Relaxed crystal structures

AlZr6N4 (Cmcm), relaxed in r2SCAN+rVV10:
{"group": "Cmcm", "cell": {"a": 3.31, "b": 11.006, "c": 17.283}, "sites": [["Al", "4c", 0, 0.1629, 0.25], ["Zr", "4a", 0, 0, 0], ["Zr", "4c", 0, 0.8593, 0.25], ["Zr", "8f", 0, 0.2758, 0.0828], ["Zr", "8f", 0, 0.4618, 0.6484], ["N", "8f", 0, 0.0923, 0.6182], ["N", "8f", 0, 0.3613, 0.5368]]}

HfZr5N3 (Cmmm), relaxed in r2SCAN+rVV10:
{"group": "Cmmm", "cell": {"a": 7.644, "b": 22.781, "c": 3.288}, "sites": [["Hf", "4i", 0, 0.0983, 0], ["Zr", "4h", 0.204, 0, 0.5], ["Zr", "4i", 0, 0.2341, 0], ["Zr", "4i", 0, 0.432, 0], ["Zr", "8q", 0.204, 0.3336, 0.5], ["N", "2a", 0, 0, 0], ["N", "2c", 0.5, 0, 0.5], ["N", "4i", 0, 0.333, 0], ["N", "4j", 0, 0.1646, 0.5]]}

MgZr5N6 (C2/m), relaxed in r2SCAN+rVV10:
{"group": "C2/m", "cell": {"a": 5.565, "b": 9.652, "c": 5.564, "beta": 109.54}, "sites": [["Mg", "2a", 0, 0, 0], ["Zr", "2d", 0, 0.5, 0.5], ["Zr", "4g", 0, 0.3341, 0], ["Zr", "4h", 0, 0.1629, 0.5], ["N", "4i", 0.2461, 0, 0.7559], ["N", "8j", 0.2477, 0.1647, 0.2497]]}

Zr3ZnN (Cmcm), relaxed in r2SCAN+rVV10:
{"group": "Cmcm", "cell": {"a": 3.345, "b": 11.447, "c": 8.862}, "sites": [["Zr", "4c", 0, 0.0501, 0.25], ["Zr", "8f", 0, 0.3736, 0.0491], ["Zn", "4c", 0, 0.7444, 0.25], ["N", "4a", 0, 0, 0]]}

Zr4Al2S (C2/m), relaxed in r2SCAN+rVV10:
{"group": "C2/m", "cell": {"a": 11.323, "b": 3.679, "c": 8.092, "beta": 124.26}, "sites": [["Zr", "4i", 0.102, 0, 0.3717], ["Zr", "4i", 0.332, 0, 0.9359], ["Al", "4i", 0.3782, 0, 0.3345], ["S", "2a", 0, 0, 0]]}

AlTi4N3 (P63/mmc), relaxed in r2SCAN+rVV10:
{"group": "P6_3/mmc", "cell": {"a": 2.974, "c": 23.365}, "sites": [["Al", "2c", "1/3", "2/3", 0.25], ["Ti", "4e", 0, 0, 0.1544], ["Ti", "4f", "1/3", "2/3", 0.0539], ["N", "2a", 0, 0, 0], ["N", "4f", "1/3", "2/3", 0.6052]]}

Zr4Al2S (Amm2), relaxed in r2SCAN+rVV10:
{"group": "Amm2", "cell": {"a": 4.056, "b": 3.417, "c": 20.32}, "sites": [["Zr", "2b", 0.5, 0, 0.4125], ["Zr", "2a", 0, 0, 0.5816], ["Zr", "2b", 0.5, 0, 0.1914], ["Zr", "2a", 0, 0, 0.8236], ["Al", "2a", 0, 0, 0.9628], ["Al", "2b", 0.5, 0, 0.0417], ["S", "2a", 0, 0, 0.7028]]}

MgZr5N6 (P-3m1), relaxed in r2SCAN+rVV10:
{"group": "P-3m1", "cell": {"a": 3.224, "c": 15.722}, "sites": [["Mg", "1a", 0, 0, 0], ["Zr", "2d", "1/3", "2/3", 0.1617], ["Zr", "2d", "1/3", "2/3", 0.6683], ["Zr", "1b", 0, 0, 0.5], ["N", "2d", "1/3", "2/3", 0.9157], ["N", "2c", 0, 0, 0.2454], ["N", "2d", "1/3", "2/3", 0.4165]]}
